Relaxed structures: F-43m CuCl(110) on Pnma LaCrO3(001)

2 cells of CuCl(110) on 1 of LaCrO3(001), with [001] along [100]; the film is strained by +2.7% and +2.6% in the plane and −3.4% along its normal. The learned potential PET-MAD placed the film on the substrate, for up to three pairs of terminations. DFT then relaxed up to 6 Å on each side of the interface, with the rest of the substrate held and the rest of the film rigid, and the same atoms of each slab alone.

The interface (24 Cl, 14 Cr, 24 Cu, 14 La and 42 O atoms), relaxed in r2SCAN+rVV10:
118
Lattice="5.47 0 0 0 7.74 0 0 0 53.76" pbc="T T F"
O 1.794 0.043 6.624
O 1.793 3.828 6.624
O 5.209 5.806 7.219
La 2.721 5.809 7.548
La 2.776 1.939 7.558
Cr 0.193 3.94 7.633
Cr 0.194 7.673 7.633
O 5.343 1.934 7.691
O 4.014 4.019 8.803
O 4.016 7.591 8.806
O 1.202 4.15 9.232
O 1.204 7.454 9.23
O 2.621 1.935 9.972
La 0.065 1.936 10.327
La 5.336 5.805 10.348
Cr 2.744 0.012 10.36
Cr 2.744 3.859 10.361
O 2.85 5.805 10.709
O 4.228 0.302 11.614
O 4.228 3.567 11.614
O 1.499 0.288 11.88
O 1.499 3.582 11.88
O 0.043 5.805 12.743
Cr 0 0 13.127
La 2.846 1.935 13.101
Cr 0 3.87 13.127
La 2.624 5.805 13.154
O 5.427 1.935 13.511
O 3.971 4.158 14.375
O 3.971 7.452 14.375
O 1.236 4.158 14.636
O 1.236 7.452 14.636
O 2.692 1.935 15.5
Cr 2.735 0 15.884
La 0.111 1.935 15.91
Cr 2.735 3.87 15.884
La 5.359 5.805 15.857
O 2.778 5.805 16.268
O 4.234 0.288 17.131
O 4.234 3.582 17.131
O 1.499 0.288 17.393
O 1.499 3.582 17.393
O 0.043 5.805 18.256
Cr 0 0 18.64
La 2.846 1.935 18.614
Cr 0 3.87 18.64
La 2.624 5.805 18.666
O 5.427 1.935 19.024
O 3.949 4.144 19.843
O 3.943 7.467 19.84
O 1.232 4.102 20.16
O 1.227 7.505 20.166
O 2.752 1.935 21.101
Cr 2.758 3.879 21.374
La 5.388 5.797 21.37
Cr 2.758 7.73 21.377
La 0.164 1.928 21.45
O 2.754 5.804 21.68
O 4.356 0.118 22.512
O 4.344 3.733 22.526
O 1.591 0.215 22.973
O 1.58 3.661 22.961
O 0.136 5.797 23.863
Cr 5.414 0.003 24.108
La 2.889 1.966 24.136
Cr 5.43 3.845 24.11
La 2.669 5.831 24.065
O 5.371 1.921 24.185
O 3.794 4.028 25.128
O 3.767 7.651 25.117
Cl 1.189 3.616 26.322
Cl 1.155 7.45 26.36
Cu 3.734 0.476 26.872
Cu 3.837 4.614 26.866
Cu 5.165 2.561 27.495
Cu 5.338 6.542 27.869
Cl 3.694 1.545 28.716
Cl 3.72 5.425 28.818
Cl 0.892 3.419 30.218
Cl 0.909 7.296 30.203
Cu 1.948 1.509 30.678
Cu 1.933 5.349 30.676
Cl 3.73 1.41 32.115
Cu 5.002 3.346 32.112
Cl 3.73 5.28 32.115
Cu 5.002 7.216 32.112
Cu 2.268 1.411 33.932
Cl 0.995 3.345 33.935
Cu 2.268 5.281 33.932
Cl 0.995 7.215 33.935
Cl 3.73 1.41 35.755
Cu 5.002 3.346 35.752
Cl 3.73 5.28 35.755
Cu 5.002 7.216 35.752
Cu 2.268 1.411 37.571
Cl 0.995 3.345 37.574
Cu 2.268 5.281 37.571
Cl 0.995 7.215 37.574
Cl 3.73 1.41 39.394
Cu 5.002 3.346 39.391
Cl 3.73 5.28 39.394
Cu 5.002 7.216 39.391
Cu 2.268 1.411 41.211
Cl 0.995 3.345 41.214
Cu 2.268 5.281 41.211
Cl 0.995 7.215 41.214
Cl 3.885 1.429 42.889
Cl 3.885 5.298 42.889
Cu 5.113 3.294 43.308
Cu 5.113 7.164 43.308
Cl 1.335 3.761 44.77
Cl 1.335 7.631 44.77
Cu 2.911 2.138 44.851
Cu 2.911 6.008 44.851
Cu 4.845 3.422 45.869
Cu 4.845 7.292 45.869
Cl 4.035 1.506 46.718
Cl 4.035 5.376 46.718

The strained slab of F-43m CuCl(110) alone (24 Cl and 24 Cu atoms), relaxed in r2SCAN+rVV10:
48
Lattice="5.47 0 0 0 7.74 0 0 0 33.6" pbc="T T F"
Cl 2.137 2.042 6.724
Cl 2.145 5.903 6.756
Cu 2.932 0.087 7.597
Cu 2.958 3.935 7.602
Cu 1.026 2.609 8.622
Cu 1.005 6.508 8.627
Cl 4.9 0.403 8.692
Cl 4.919 4.259 8.691
Cu 3.231 3.792 10.177
Cu 3.213 7.66 10.177
Cl 1.988 1.929 10.593
Cl 1.985 5.792 10.586
Cu 0.366 1.922 12.265
Cl 4.563 3.857 12.268
Cu 0.366 5.792 12.265
Cl 4.563 7.727 12.268
Cl 1.828 1.922 14.087
Cu 3.101 3.857 14.084
Cl 1.828 5.792 14.087
Cu 3.101 7.727 14.084
Cu 0.366 1.922 15.904
Cl 4.563 3.857 15.907
Cu 0.366 5.792 15.904
Cl 4.563 7.727 15.907
Cl 1.828 1.922 17.727
Cu 3.101 3.857 17.724
Cl 1.828 5.792 17.727
Cu 3.101 7.727 17.724
Cu 0.366 1.922 19.543
Cl 4.563 3.857 19.546
Cu 0.366 5.792 19.543
Cl 4.563 7.727 19.546
Cl 1.828 1.922 21.366
Cu 3.101 3.857 21.363
Cl 1.828 5.792 21.366
Cu 3.101 7.727 21.363
Cl 4.718 0.005 23.041
Cl 4.718 3.875 23.041
Cu 0.476 1.87 23.46
Cu 0.476 5.74 23.46
Cl 2.168 2.338 24.922
Cl 2.168 6.208 24.922
Cu 3.744 0.715 25.004
Cu 3.744 4.585 25.004
Cu 0.208 1.998 26.021
Cu 0.208 5.868 26.021
Cl 4.869 0.082 26.871
Cl 4.869 3.952 26.871

The interface (24 Cl, 14 Cr, 24 Cu, 14 La and 42 O atoms), relaxed in r2SCAN+rVV10:
118
Lattice="5.47 0 0 0 7.74 0 0 0 53.76" pbc="T T F"
O 1.649 0.004 6.588
O 3.454 3.739 6.604
O 0.12 5.613 7.266
La 2.62 1.831 7.637
Cr 5.076 3.85 7.583
La 2.562 5.69 7.558
Cr 0.14 7.607 7.645
O 0.037 2.012 7.769
O 3.946 7.514 8.528
O 1.419 4.057 9.08
O 4.206 4.102 9.224
O 1.152 7.548 9.284
O 2.765 1.885 10.055
La 0.054 2.004 10.369
Cr 2.751 3.859 10.433
La 5.424 5.774 10.401
Cr 2.708 0.004 10.455
O 2.8 5.841 10.762
O 4.273 0.262 11.606
O 4.188 3.568 11.771
O 1.499 0.288 11.94
O 1.499 3.582 11.94
O 0.043 5.805 12.803
Cr 0 0 13.187
La 2.846 1.935 13.161
Cr 0 3.87 13.187
La 2.624 5.805 13.214
O 5.427 1.935 13.571
O 3.971 4.158 14.435
O 3.971 7.452 14.435
O 1.236 4.158 14.697
O 1.236 7.452 14.697
O 2.692 1.935 15.56
Cr 2.735 0 15.944
Cr 2.735 3.87 15.944
La 5.359 5.805 15.918
La 0.111 1.935 15.97
O 2.778 5.805 16.328
O 4.234 0.288 17.191
O 4.234 3.582 17.191
O 1.499 0.288 17.453
O 1.499 3.582 17.453
O 0.043 5.805 18.316
Cr 0 0 18.7
La 2.846 1.935 18.674
Cr 0 3.87 18.7
La 2.624 5.805 18.726
O 5.427 1.935 19.084
O 3.897 7.509 19.872
O 4.107 4.099 20.107
O 1.373 4.159 20.055
O 1.179 7.491 20.253
O 2.676 1.942 21.147
La 0.031 1.952 21.447
Cr 2.695 3.883 21.466
La 5.408 5.788 21.459
Cr 2.717 7.738 21.451
O 2.764 5.81 21.753
O 4.366 0.158 22.495
O 1.116 3.755 22.622
O 1.579 0.17 23.078
O 3.883 3.686 23.073
O 5.438 5.819 23.967
Cr 5.316 0.046 24.107
Cr 0.078 3.852 24.174
La 2.711 5.81 24.176
O 0.027 1.933 24.38
La 2.709 1.951 24.354
O 3.685 7.69 25.108
O 1.661 3.966 25.252
Cu 1.242 3.917 27.03
Cl 4.09 5.275 26.97
Cu 3.925 7.564 27.145
Cl 3.793 2.09 27.213
Cu 2.521 5.899 28.509
Cl 0.812 7.389 28.571
Cu 2.422 1.191 28.804
Cl 1.126 3.47 29.096
Cu 4.313 7.419 29.775
Cu 4.854 3.603 30.592
Cl 3.538 5.46 30.637
Cl 3.649 1.635 30.756
Cu 2.063 1.637 32.474
Cl 0.79 3.571 32.477
Cu 2.063 5.507 32.474
Cl 0.79 7.441 32.477
Cl 3.525 1.636 34.296
Cu 4.798 3.572 34.293
Cl 3.525 5.506 34.296
Cu 4.798 7.442 34.293
Cu 2.063 1.637 36.113
Cl 0.79 3.571 36.116
Cu 2.063 5.507 36.113
Cl 0.79 7.441 36.116
Cl 3.525 1.636 37.936
Cu 4.798 3.572 37.933
Cl 3.525 5.506 37.936
Cu 4.798 7.442 37.933
Cu 2.063 1.637 39.752
Cl 0.79 3.571 39.755
Cu 2.063 5.507 39.752
Cl 0.79 7.441 39.755
Cl 3.525 1.636 41.575
Cu 4.798 3.572 41.572
Cl 3.525 5.506 41.575
Cu 4.798 7.442 41.572
Cl 0.946 3.59 43.25
Cl 0.946 7.46 43.25
Cu 2.174 1.585 43.669
Cu 2.174 5.455 43.669
Cl 3.865 2.053 45.131
Cl 3.865 5.923 45.131
Cu 5.441 0.429 45.213
Cu 5.441 4.299 45.213
Cu 1.905 1.713 46.23
Cu 1.905 5.583 46.23
Cl 1.096 3.667 47.08
Cl 1.096 7.537 47.08
